Relaxed structures from a DFT study of N on S's site in free-standing monolayer 1T-SnS2

They can include metastable forms and reference structures, such as a clean host or a free molecule. Learned potentials proposed many of the starting structures, and made any amorphous part.

A slab (NS71Sn36, charge -1), relaxed in r2SCAN+rVV10:
108
Lattice="21.931 0 0 -10.9655 18.9928 0 0 0 19" pbc="T T F"
S 1.922 0.999 7.918
S 20.007 0.998 7.92
S 0 4.33 7.915
S 5.525 1.05 8.077
S 16.406 1.049 8.084
S 9.15 1.051 8.137
S 12.783 1.05 8.141
S 3.633 4.208 8.072
S 7.31 4.22 8.116
S 10.966 4.218 8.135
S 14.621 4.218 8.118
S 18.297 4.206 8.074
S -1.844 7.424 8.076
S 1.844 7.425 8.076
S 5.481 7.388 8.117
S 9.138 7.388 8.129
S 12.793 7.387 8.128
S 16.45 7.386 8.115
S -3.657 10.563 8.135
S 0 10.569 8.132
S 3.657 10.565 8.139
S 7.307 10.556 8.138
S 10.965 10.555 8.131
S 14.623 10.555 8.134
S -5.474 13.71 8.137
S 5.474 13.711 8.144
S 9.136 13.72 8.124
S 12.793 13.72 8.12
S -7.285 16.849 8.08
S 7.283 16.849 8.087
S -3.64 16.873 8.133
S 3.64 16.873 8.14
S 10.964 16.908 8.079
S -1.825 13.718 8.154
S 1.826 13.719 8.158
S 0.001 16.879 8.157
Sn 3.638 0.011 9.486
Sn 18.294 0.011 9.492
Sn 0 0.174 9.468
Sn -1.678 3.079 9.466
Sn 1.676 3.08 9.463
Sn 5.427 3.158 9.547
Sn -3.622 6.287 9.546
Sn 0 6.31 9.484
Sn 3.622 6.287 9.547
Sn 7.301 0.005 9.587
Sn 10.966 0.004 9.616
Sn 14.63 0.005 9.594
Sn 9.123 3.166 9.594
Sn 12.807 3.166 9.596
Sn 16.502 3.158 9.55
Sn 7.294 6.322 9.58
Sn 10.965 6.329 9.591
Sn 14.636 6.322 9.58
Sn -5.475 9.484 9.592
Sn -1.827 9.485 9.585
Sn 1.827 9.485 9.587
Sn 5.475 9.484 9.596
Sn 9.136 9.499 9.594
Sn 12.795 9.499 9.592
Sn -7.317 12.675 9.595
Sn -3.658 12.659 9.612
Sn 0 12.657 9.617
Sn 3.658 12.66 9.619
Sn 7.317 12.675 9.602
Sn 10.965 12.682 9.586
Sn -5.491 15.833 9.588
Sn -1.831 15.829 9.617
Sn 1.83 15.829 9.622
Sn 5.491 15.834 9.597
Sn -9.159 15.879 9.552
Sn 9.158 15.88 9.556
N 0 2.112 10.292
S 3.581 2.097 10.959
S 7.278 2.12 11.039
S 14.652 2.121 11.044
S 18.351 2.099 10.963
S -1.778 5.219 10.959
S 1.778 5.218 10.958
S 5.46 5.263 11.027
S 16.471 5.265 11.028
S -3.647 8.409 11.037
S -0.001 8.409 11.017
S 3.646 8.408 11.04
S -7.333 14.796 11.042
S 7.334 14.796 11.049
S 10.967 14.799 11.034
S -9.162 18.011 10.963
S -5.509 17.953 11.019
S 5.509 17.954 11.026
S 9.164 18.011 10.967
S 10.965 2.121 11.067
S 9.13 5.279 11.054
S 12.8 5.28 11.055
S 7.309 8.433 11.056
S 10.966 8.442 11.058
S 14.623 8.434 11.053
S -5.491 11.601 11.064
S -1.831 11.594 11.071
S 1.829 11.593 11.073
S 5.491 11.601 11.07
S 9.144 11.612 11.059
S 12.788 11.612 11.056
S -3.667 14.774 11.072
S -0.002 14.771 11.085
S 3.665 14.775 11.079
S -1.837 17.945 11.073
S 1.835 17.946 11.077

A slab (NS71Sn36, charge -1), relaxed in HSE06:
108
Lattice="21.9573 0 0 -10.9787 19.0156 0 0 0 19" pbc="T T F"
S 1.924 1.003 7.948
S 20.033 1.003 7.949
S -0.001 4.332 7.95
S 5.527 1.053 8.101
S 12.8 1.055 8.15
S 16.431 1.054 8.101
S 3.634 4.211 8.104
S 7.315 4.224 8.14
S 14.641 4.225 8.14
S 18.323 4.211 8.103
S -1.846 7.428 8.101
S 1.846 7.428 8.101
S 5.486 7.392 8.14
S 16.47 7.393 8.14
S -3.663 10.572 8.15
S 0 10.576 8.143
S 3.663 10.572 8.15
S -5.484 13.727 8.15
S 5.484 13.727 8.149
S 9.15 13.738 8.139
S 12.808 13.737 8.139
S -7.298 16.872 8.101
S -3.648 16.896 8.143
S 3.649 16.897 8.142
S 7.298 16.873 8.101
S 10.979 16.934 8.103
S 9.158 1.055 8.15
S 10.978 4.224 8.155
S 9.148 7.395 8.152
S 12.809 7.395 8.152
S 7.317 10.565 8.154
S 10.979 10.565 8.152
S 14.64 10.565 8.155
S -1.829 13.733 8.157
S 1.829 13.733 8.156
S 0 16.902 8.157
Sn 3.641 0.011 9.497
Sn 18.317 0.012 9.499
Sn 0 0.178 9.484
Sn -1.678 3.081 9.486
Sn 1.676 3.081 9.484
Sn 0 6.316 9.499
Sn 7.309 0.005 9.587
Sn 10.979 0.004 9.606
Sn 14.649 0.005 9.587
Sn 5.433 3.161 9.558
Sn 9.134 3.169 9.598
Sn 12.823 3.169 9.597
Sn 16.523 3.162 9.558
Sn -3.625 6.293 9.558
Sn 3.625 6.293 9.559
Sn 7.302 6.329 9.589
Sn 10.978 6.336 9.599
Sn 14.655 6.329 9.589
Sn -5.482 9.495 9.598
Sn -1.829 9.496 9.587
Sn 1.829 9.496 9.587
Sn 5.481 9.495 9.597
Sn 9.146 9.509 9.598
Sn 12.811 9.509 9.598
Sn -7.326 12.691 9.597
Sn -3.663 12.675 9.606
Sn 0 12.673 9.603
Sn 3.663 12.675 9.605
Sn 7.326 12.691 9.597
Sn 10.979 12.697 9.588
Sn -1.833 15.848 9.603
Sn 1.834 15.848 9.603
Sn -9.171 15.899 9.558
Sn -5.498 15.853 9.587
Sn 5.499 15.853 9.586
Sn 9.17 15.9 9.558
N 0 2.113 10.288
S 3.587 2.098 10.959
S 7.289 2.119 11.028
S 10.979 2.119 11.049
S 14.668 2.119 11.028
S 18.37 2.099 10.96
S -1.781 5.226 10.96
S 1.781 5.226 10.96
S 5.467 5.269 11.023
S 9.141 5.283 11.045
S 12.816 5.283 11.045
S 16.49 5.27 11.023
S -3.65 8.422 11.028
S 0 8.424 11.007
S 3.649 8.422 11.028
S 7.316 8.445 11.045
S 14.641 8.445 11.045
S 10.979 8.452 11.049
S -5.495 11.618 11.048
S -1.831 11.612 11.048
S 1.831 11.613 11.047
S 5.495 11.618 11.048
S 9.153 11.627 11.045
S 12.804 11.627 11.045
S -7.339 14.813 11.028
S -3.667 14.793 11.048
S 3.667 14.793 11.047
S 7.339 14.813 11.027
S 10.979 14.816 11.022
S -9.172 18.03 10.958
S -5.512 17.973 11.006
S -1.836 17.964 11.048
S 1.837 17.964 11.048
S 5.512 17.973 11.006
S 9.173 18.03 10.959
S 0 14.79 11.052

A slab (NS71Sn36, charge -2, net moment 1 μB), relaxed in r2SCAN+rVV10:
108
Lattice="21.931 0 0 -10.9655 18.9928 0 0 0 19" pbc="T T F"
S 1.907 1.017 7.941
S 20.018 1.009 7.946
S 0.002 4.326 7.957
S 12.79 1.049 8.112
S 5.512 1.054 8.076
S 9.14 1.061 8.11
S 16.417 1.059 8.081
S 3.613 4.214 8.099
S 7.307 4.226 8.112
S 10.954 4.228 8.116
S 14.641 4.224 8.111
S 18.301 4.211 8.099
S -1.841 7.417 8.096
S 1.842 7.409 8.095
S 5.469 7.385 8.12
S 9.136 7.376 8.114
S 12.794 7.387 8.114
S 16.461 7.372 8.116
S -3.645 10.56 8.124
S -0.009 10.565 8.123
S 3.664 10.559 8.124
S 7.293 10.561 8.118
S 10.975 10.559 8.108
S 14.614 10.56 8.115
S -5.481 13.715 8.112
S -1.825 13.704 8.12
S 1.823 13.718 8.122
S 5.479 13.704 8.113
S 9.135 13.73 8.104
S 12.792 13.719 8.101
S -7.289 16.863 8.071
S -3.659 16.887 8.102
S 0.01 16.888 8.113
S 3.637 16.886 8.107
S 7.299 16.862 8.074
S 10.956 16.927 8.083
Sn 3.633 0.014 9.493
Sn 18.292 0.013 9.501
Sn -0.001 0.179 9.498
Sn -1.676 3.08 9.508
Sn 1.673 3.08 9.51
Sn 0 6.315 9.519
Sn -9.162 15.879 9.547
Sn 9.157 15.882 9.548
Sn 7.298 0.008 9.565
Sn 10.963 0.007 9.58
Sn 14.628 0.008 9.572
Sn 5.426 3.163 9.559
Sn 9.122 3.169 9.578
Sn 12.805 3.169 9.579
Sn 16.501 3.161 9.56
Sn -3.623 6.29 9.569
Sn 3.62 6.291 9.569
Sn 7.294 6.326 9.579
Sn 10.964 6.332 9.577
Sn 14.636 6.325 9.576
Sn -5.477 9.487 9.586
Sn -1.828 9.489 9.59
Sn 1.826 9.491 9.59
Sn 5.474 9.488 9.588
Sn 9.134 9.501 9.575
Sn 12.793 9.501 9.574
Sn -7.319 12.677 9.574
Sn -3.66 12.664 9.59
Sn -0.002 12.662 9.591
Sn 3.657 12.664 9.591
Sn 7.316 12.678 9.577
Sn 10.963 12.682 9.566
Sn -5.493 15.837 9.566
Sn -1.833 15.833 9.579
Sn 1.828 15.832 9.581
Sn 5.489 15.835 9.571
N 0 2.11 10.347
S 3.578 2.093 10.983
S 7.293 2.111 11.032
S 10.952 2.115 11.046
S 14.654 2.111 11.036
S 18.337 2.095 10.985
S -1.784 5.229 10.994
S 1.781 5.224 10.995
S 5.463 5.275 11.042
S 9.135 5.278 11.045
S 12.793 5.29 11.046
S 16.465 5.265 11.041
S -3.641 8.414 11.047
S -0.01 8.422 11.034
S 3.655 8.415 11.047
S 10.975 8.44 11.044
S 14.607 8.437 11.047
S 9.138 11.627 11.042
S 12.789 11.615 11.038
S -7.321 14.792 11.027
S -3.677 14.778 11.046
S 3.648 14.779 11.049
S 7.336 14.792 11.029
S 10.956 14.795 11.026
S 1.831 17.944 11.043
S -9.164 18.013 10.975
S -5.504 17.952 11.007
S -1.839 17.957 11.042
S 5.497 17.96 11.015
S 9.158 18.005 10.977
S 7.298 8.438 11.05
S -5.496 11.622 11.051
S -1.83 11.607 11.057
S 1.823 11.619 11.059
S 5.491 11.609 11.051
S 0.008 14.773 11.051

A slab (NS71Sn36, charge +2, net moment 1 μB), relaxed in HSE06:
108
Lattice="21.9573 0 0 -10.9787 19.0156 0 0 0 19" pbc="T T F"
S 0.166 4.267 7.767
S 18.238 4.177 7.892
S 3.844 4.284 7.911
S 20.028 0.91 7.979
S 14.516 4.263 7.953
S -1.831 7.428 7.95
S 1.88 7.422 7.992
S 5.541 7.423 8.049
S 16.454 7.393 8.03
S 7.365 4.212 8.109
S 10.968 4.209 8.118
S 9.167 7.395 8.091
S 12.796 7.41 8.075
S -3.67 10.591 8.103
S 0.004 10.591 8.085
S 3.67 10.577 8.094
S 7.333 10.564 8.1
S 10.993 10.562 8.114
S 14.642 10.578 8.126
S 5.48 13.729 8.143
S 9.159 13.696 8.12
S 5.444 1.035 8.192
S 9.139 1.04 8.189
S 12.825 1.033 8.184
S -5.506 13.769 8.193
S -1.843 13.755 8.174
S 1.827 13.753 8.162
S 12.816 13.758 8.179
S -3.687 16.907 8.219
S -0.006 16.903 8.204
S 3.671 16.919 8.211
S 7.3 16.861 8.164
S 10.977 16.923 8.209
S 16.559 1.037 8.251
S 1.637 1.089 8.285
S -7.366 16.951 8.251
Sn -1.693 3.227 8.954
Sn 2.075 3.304 9.23
Sn 16.275 3.259 9.286
Sn -3.635 6.347 9.393
Sn 0.016 6.389 9.353
Sn 3.716 6.39 9.45
Sn 7.348 6.347 9.538
Sn 10.981 6.343 9.55
Sn 14.62 6.37 9.485
Sn -5.481 9.515 9.54
Sn -1.828 9.526 9.502
Sn 1.837 9.527 9.513
Sn 5.504 9.514 9.54
Sn 5.567 3.167 9.561
Sn 9.16 3.165 9.604
Sn 12.757 3.159 9.573
Sn 9.161 9.502 9.559
Sn 12.817 9.507 9.562
Sn 7.313 12.641 9.577
Sn 10.999 12.642 9.592
Sn -7.32 12.68 9.62
Sn -3.665 12.688 9.616
Sn -0.005 12.684 9.597
Sn 3.655 12.667 9.587
Sn 9.16 15.733 9.587
Sn 1.821 15.838 9.648
Sn 5.479 15.797 9.635
Sn -0.013 19.001 9.648
Sn 3.628 0.009 9.716
Sn -1.841 15.844 9.66
Sn 12.784 15.845 9.68
Sn -5.505 15.856 9.684
Sn 7.362 18.855 9.675
Sn -3.67 19.007 9.656
Sn 3.646 18.998 9.681
Sn 10.802 18.966 9.721
N 20.831 1.847 10.564
S -1.773 5.118 10.665
S 1.779 5.194 10.802
S 16.555 5.175 10.848
S -3.626 8.373 10.928
S -0.001 8.387 10.91
S 3.602 2.226 10.968
S 14.71 2.184 10.986
S 5.465 5.297 10.953
S 9.159 5.292 11.019
S 12.856 5.281 10.975
S 3.64 8.413 10.96
S 7.319 8.438 10.996
S 10.997 8.434 11.008
S 14.68 8.404 10.988
S -5.48 11.587 11.045
S -1.826 11.578 11.023
S 1.825 11.586 11.021
S 5.48 11.582 11.025
S 9.152 11.591 11.025
S 12.824 11.579 11.049
S 7.318 2.133 11.072
S 10.99 2.123 11.073
S 7.313 14.724 11.052
S 10.976 14.721 11.078
S -7.338 14.795 11.113
S -3.666 14.778 11.106
S -0.002 14.771 11.089
S 3.657 14.768 11.08
S 9.111 17.722 11.135
S -9.24 18.045 11.14
S -5.511 17.986 11.136
S -1.838 17.963 11.109
S 1.826 17.962 11.114
S 5.505 17.963 11.119
S 19.335 1.802 11.233

A slab (NS71Sn36, charge +1), relaxed in HSE06:
108
Lattice="21.9573 0 0 -10.9787 19.0156 0 0 0 19" pbc="T T F"
S 19.743 0.831 7.8
S 3.883 4.357 8.043
S 16.287 1.047 8.134
S 18.302 4.236 8.109
S 7.218 16.751 8.134
S 10.99 16.905 8.107
S 1.922 1.093 8.172
S 5.556 1.083 8.228
S 12.742 1.055 8.249
S 14.626 4.242 8.212
S 0.077 4.288 8.174
S 7.403 4.259 8.243
S -1.805 7.394 8.249
S 1.886 7.441 8.235
S 16.482 7.409 8.229
S 5.558 7.453 8.248
S 9.155 13.715 8.213
S 12.827 13.738 8.227
S -7.307 16.924 8.242
S 3.6 16.868 8.236
S 9.153 1.069 8.279
S 11.001 4.243 8.265
S 9.192 7.421 8.265
S 12.827 7.412 8.255
S -3.644 10.565 8.285
S 0.007 10.558 8.292
S 3.672 10.562 8.288
S 7.343 10.575 8.271
S 11.002 10.572 8.256
S 14.658 10.575 8.264
S -5.48 13.744 8.281
S -1.835 13.728 8.298
S 1.811 13.71 8.289
S 5.454 13.675 8.254
S -3.661 16.911 8.284
S -0.028 16.897 8.284
N 20.924 1.515 8.795
Sn 2.093 3.321 9.289
Sn 20.047 3.269 9.531
Sn 7.204 18.949 9.492
Sn 11.026 18.895 9.534
Sn 16.43 3.127 9.603
Sn -3.656 6.345 9.65
Sn -9.141 15.846 9.645
Sn 9.093 15.837 9.602
Sn 3.713 0.044 9.653
Sn 7.344 0.013 9.725
Sn 10.966 0.002 9.732
Sn 5.594 3.201 9.659
Sn 9.193 3.185 9.729
Sn 12.812 3.169 9.703
Sn 14.655 6.34 9.684
Sn 0.064 6.362 9.66
Sn 3.738 6.413 9.664
Sn 7.378 6.373 9.711
Sn 11.014 6.356 9.721
Sn -5.476 9.512 9.715
Sn -1.816 9.507 9.732
Sn 1.853 9.523 9.734
Sn 5.525 9.538 9.737
Sn 9.181 9.53 9.724
Sn 12.83 9.521 9.712
Sn -7.308 12.686 9.713
Sn -3.655 12.679 9.744
Sn -0.003 12.674 9.749
Sn 3.655 12.666 9.74
Sn 7.321 12.681 9.708
Sn 10.988 12.692 9.684
Sn -1.834 15.845 9.744
Sn 1.807 15.834 9.72
Sn 5.448 15.803 9.664
Sn -5.482 15.859 9.725
Sn 3.601 19.002 9.662
S 18.326 2.083 10.953
S 3.611 2.214 11.012
S 1.893 5.187 11.016
S 9.137 18.001 10.953
S 14.646 2.111 11.122
S -1.749 5.193 11.093
S 16.519 5.238 11.079
S 5.515 5.295 11.114
S -7.343 14.837 11.15
S 7.323 14.801 11.124
S 10.967 14.858 11.076
S 5.502 17.967 11.065
S -9.182 18.072 11.091
S 7.325 2.139 11.17
S 10.991 2.125 11.183
S 9.18 5.302 11.174
S 12.847 5.286 11.154
S -3.633 8.406 11.155
S 0.028 8.41 11.165
S 3.686 8.442 11.178
S 14.668 8.444 11.154
S 7.354 8.467 11.178
S 11.012 8.47 11.172
S -5.486 11.623 11.179
S -1.826 11.606 11.197
S 1.834 11.61 11.2
S 5.507 11.627 11.19
S 9.173 11.653 11.157
S 12.818 11.651 11.154
S -3.671 14.803 11.192
S -0.006 14.788 11.196
S 3.656 14.792 11.169
S -5.51 18.005 11.157
S -1.838 17.969 11.192
S 1.828 17.957 11.166

A slab (NS71Sn36, charge +1), relaxed in HSE06:
108
Lattice="21.9573 0 0 -10.9787 19.0156 0 0 0 19" pbc="T T F"
S 20.007 0.856 7.841
S 0.158 4.254 7.768
S 18.258 4.139 7.898
S 3.848 4.294 7.926
S 14.504 4.263 7.949
S -1.832 7.424 7.924
S 1.873 7.418 8
S 16.46 7.376 8.006
S 7.362 4.22 8.134
S 10.958 4.213 8.135
S 5.536 7.43 8.074
S 9.157 7.401 8.108
S 12.787 7.407 8.067
S -3.668 10.591 8.061
S 0.006 10.594 8.071
S 3.668 10.584 8.11
S 7.323 10.578 8.119
S 10.979 10.571 8.103
S 14.638 10.574 8.084
S 9.143 13.724 8.126
S -5.503 13.773 8.148
S 12.809 13.765 8.144
S 5.452 1.048 8.188
S 9.135 1.05 8.205
S 12.798 1.037 8.191
S 16.479 1.031 8.171
S 5.473 13.745 8.166
S -1.838 13.761 8.154
S 1.825 13.757 8.169
S -3.681 16.917 8.202
S -0.011 16.908 8.209
S 3.65 16.908 8.213
S 7.277 16.9 8.189
S 10.981 16.948 8.194
S -7.358 16.954 8.212
S 1.662 1.093 8.251
Sn -1.676 3.092 8.948
Sn 2.055 3.301 9.22
Sn 16.289 3.235 9.252
Sn -0.008 6.357 9.347
Sn -3.619 6.312 9.378
Sn 3.7 6.389 9.468
Sn 14.629 6.362 9.469
Sn -5.479 9.505 9.493
Sn -1.832 9.513 9.469
Sn 1.827 9.522 9.512
Sn 12.816 9.513 9.533
Sn 5.554 3.171 9.576
Sn 9.156 3.171 9.627
Sn 12.763 3.161 9.581
Sn 10.98 6.349 9.558
Sn 7.34 6.355 9.563
Sn 5.497 9.524 9.56
Sn 9.157 9.517 9.564
Sn -7.327 12.688 9.569
Sn -3.671 12.687 9.573
Sn -0.009 12.683 9.587
Sn 3.655 12.682 9.603
Sn 7.31 12.669 9.593
Sn 10.994 12.666 9.571
Sn -1.846 15.847 9.649
Sn 9.154 15.788 9.584
Sn -5.515 15.862 9.644
Sn 12.767 15.874 9.647
Sn 3.607 0.014 9.686
Sn 21.74 0.021 9.71
Sn 1.821 15.846 9.658
Sn 5.492 15.841 9.658
Sn -3.68 19.012 9.655
Sn -0.016 19.006 9.661
Sn 3.653 19.001 9.666
Sn 7.372 18.988 9.654
N -1.04 1.884 10.545
S -1.781 5.112 10.646
S 1.778 5.194 10.803
S 16.542 5.17 10.821
S -3.636 8.375 10.889
S -0.014 8.386 10.891
S 3.596 2.226 10.962
S 14.713 2.191 10.976
S 5.462 5.304 10.972
S 9.159 5.304 11.037
S 12.855 5.293 10.974
S 3.631 8.419 10.972
S 11.002 8.448 11.001
S 14.681 8.412 10.955
S 7.319 8.45 11.012
S -5.487 11.588 10.992
S -1.841 11.574 10.99
S 1.813 11.587 11.019
S 5.476 11.589 11.041
S 9.159 11.603 11.023
S 12.831 11.584 11.012
S 7.311 2.135 11.084
S 10.989 2.132 11.088
S 7.314 14.734 11.066
S 10.986 14.72 11.057
S -7.341 14.795 11.065
S -3.679 14.774 11.071
S -0.016 14.77 11.083
S 3.652 14.778 11.091
S 9.122 17.724 11.127
S -9.234 18.048 11.102
S -5.52 17.983 11.11
S -1.851 17.961 11.109
S 1.818 17.972 11.116
S 5.489 17.991 11.106
S 19.371 1.737 11.232

A slab (NS71Sn36, charge +1), relaxed in HSE06:
108
Lattice="21.9573 0 0 -10.9787 19.0156 0 0 0 19" pbc="T T F"
S 20.014 0.858 7.836
S 0.157 4.255 7.773
S 18.264 4.141 7.906
S 3.844 4.292 7.916
S 14.513 4.267 7.942
S -1.833 7.42 7.936
S 1.869 7.412 7.998
S 16.465 7.374 8.022
S 16.485 1.033 8.149
S 7.361 4.22 8.111
S 10.962 4.217 8.113
S 5.536 7.426 8.059
S 9.162 7.4 8.097
S 12.795 7.408 8.071
S -3.67 10.583 8.071
S 0.002 10.583 8.063
S 3.668 10.575 8.09
S 7.329 10.572 8.103
S 10.987 10.567 8.105
S 14.641 10.569 8.1
S 1.823 13.747 8.135
S 5.478 13.738 8.135
S 9.152 13.718 8.115
S -1.844 13.75 8.136
S 12.813 13.76 8.15
S 5.445 1.045 8.171
S 9.132 1.049 8.169
S 12.802 1.039 8.154
S -5.506 13.764 8.151
S -7.361 16.949 8.209
S -3.688 16.91 8.179
S -0.014 16.903 8.167
S 3.654 16.905 8.171
S 7.285 16.898 8.166
S 10.986 16.946 8.192
S 1.66 1.092 8.251
Sn -1.673 3.091 8.953
Sn 16.292 3.23 9.247
Sn 2.058 3.3 9.218
Sn -3.617 6.309 9.396
Sn -0.007 6.355 9.357
Sn 10.982 6.345 9.549
Sn 3.703 6.387 9.46
Sn 7.342 6.352 9.546
Sn 14.631 6.358 9.477
Sn -5.477 9.502 9.513
Sn -1.831 9.51 9.477
Sn 1.829 9.52 9.503
Sn 5.499 9.521 9.542
Sn 12.818 9.509 9.545
Sn 5.556 3.168 9.557
Sn 9.158 3.168 9.597
Sn 12.766 3.157 9.556
Sn 9.158 9.514 9.558
Sn -3.67 12.683 9.574
Sn -0.008 12.68 9.565
Sn 3.656 12.678 9.571
Sn 7.311 12.665 9.573
Sn 10.996 12.663 9.573
Sn 14.631 12.685 9.581
Sn -1.845 15.844 9.618
Sn 1.822 15.842 9.612
Sn 5.493 15.837 9.622
Sn 9.154 15.784 9.57
Sn -5.515 15.859 9.637
Sn 12.767 15.871 9.65
Sn -3.68 19.009 9.626
Sn -0.015 19.002 9.617
Sn 3.654 18.996 9.628
Sn 7.372 18.983 9.636
Sn 3.607 0.011 9.679
Sn 21.739 0.019 9.71
N -1.047 1.878 10.549
S -1.777 5.11 10.658
S 1.786 5.192 10.804
S 16.541 5.159 10.828
S -3.631 8.374 10.906
S -0.007 8.388 10.895
S 3.603 2.224 10.953
S 14.71 2.178 10.953
S 5.467 5.299 10.957
S 9.159 5.294 11.018
S 12.852 5.28 10.966
S 3.636 8.419 10.96
S 7.318 8.446 10.998
S 10.998 8.441 11.001
S 14.681 8.405 10.969
S -5.482 11.589 11.004
S -1.833 11.579 10.987
S 1.818 11.591 10.998
S 5.474 11.589 11.018
S 9.153 11.6 11.015
S 12.829 11.582 11.022
S 7.307 14.731 11.042
S -0.01 14.773 11.05
S 7.317 2.13 11.057
S 10.989 2.122 11.054
S 10.982 14.719 11.055
S -7.338 14.797 11.068
S -3.671 14.778 11.059
S 3.65 14.777 11.052
S 9.114 17.717 11.116
S -9.233 18.047 11.101
S -5.513 17.984 11.096
S -1.845 17.96 11.073
S 1.818 17.966 11.072
S 5.485 17.984 11.074
S 19.359 1.726 11.227

A slab (NS71Sn36, net moment 1 μB), relaxed in HSE06:
108
Lattice="21.9573 0 0 -10.9787 19.0156 0 0 0 19" pbc="T T F"
S 1.874 1.031 7.949
S 20.083 1.032 7.951
S 3.671 4.233 8.049
S 18.286 4.232 8.049
S -0.001 4.277 7.95
S 10.979 16.891 8.047
S 5.509 1.062 8.073
S 9.153 1.064 8.12
S 12.804 1.064 8.12
S 16.449 1.063 8.073
S 7.326 4.232 8.118
S 10.978 4.232 8.142
S 14.63 4.233 8.118
S -1.845 7.408 8.072
S 1.844 7.408 8.072
S 5.499 7.398 8.117
S 9.154 7.397 8.147
S 12.804 7.397 8.147
S 16.458 7.398 8.117
S -3.668 10.564 8.118
S 0 10.565 8.102
S 3.668 10.564 8.117
S 7.324 10.561 8.139
S 10.979 10.559 8.145
S 14.633 10.561 8.139
S -5.494 13.727 8.117
S -1.833 13.732 8.111
S 1.833 13.732 8.111
S 5.493 13.727 8.117
S 9.151 13.725 8.116
S 12.806 13.724 8.115
S -7.314 16.884 8.072
S -3.658 16.903 8.103
S 0 16.907 8.112
S 3.658 16.903 8.103
S 7.314 16.884 8.072
Sn 0.001 0.056 9.418
Sn -1.783 3.143 9.42
Sn 1.781 3.143 9.417
Sn 3.654 0.003 9.477
Sn 18.303 0.003 9.478
Sn 5.465 3.169 9.53
Sn 16.49 3.17 9.529
Sn -3.649 6.318 9.529
Sn 0 6.333 9.477
Sn 3.649 6.318 9.529
Sn -9.162 15.866 9.527
Sn 9.161 15.867 9.527
Sn 7.315 0.002 9.553
Sn 10.979 0.002 9.57
Sn 14.642 0.002 9.552
Sn 9.142 3.17 9.58
Sn 12.815 3.17 9.58
Sn 7.314 6.335 9.577
Sn 10.978 6.338 9.598
Sn 14.643 6.336 9.578
Sn -5.487 9.502 9.578
Sn -1.83 9.504 9.551
Sn 1.829 9.504 9.551
Sn 5.487 9.502 9.577
Sn 9.148 9.509 9.596
Sn 12.809 9.509 9.597
Sn -7.323 12.683 9.577
Sn -3.661 12.676 9.567
Sn 0 12.675 9.556
Sn 3.661 12.676 9.567
Sn 7.323 12.683 9.577
Sn 10.978 12.683 9.575
Sn -5.493 15.849 9.551
Sn -1.831 15.847 9.557
Sn 1.831 15.847 9.557
Sn 5.493 15.849 9.551
N 0 2.114 10.17
S 3.579 2.108 10.925
S 18.378 2.108 10.926
S -1.785 5.216 10.925
S 1.785 5.215 10.924
S -9.185 18.031 10.924
S 9.185 18.031 10.924
S 7.285 2.112 11.003
S 10.978 2.109 11.027
S 14.672 2.112 11.003
S 5.461 5.266 10.999
S 9.138 5.277 11.038
S 12.819 5.277 11.038
S 16.496 5.266 11
S -3.642 8.423 11.002
S 0 8.421 10.976
S 3.641 8.423 11.002
S 7.308 8.445 11.037
S 14.648 8.446 11.037
S -5.486 11.623 11.024
S -1.827 11.614 11.007
S 1.826 11.614 11.007
S 5.486 11.623 11.024
S 9.149 11.634 11.036
S 12.808 11.634 11.036
S -7.335 14.82 11.001
S -3.664 14.796 11.008
S 0 14.79 11.006
S 3.664 14.796 11.008
S 7.335 14.82 11.001
S 10.979 14.823 10.997
S -5.516 17.974 10.976
S -1.837 17.959 11.009
S 1.837 17.959 11.009
S 5.516 17.974 10.976
S 10.978 8.452 11.051
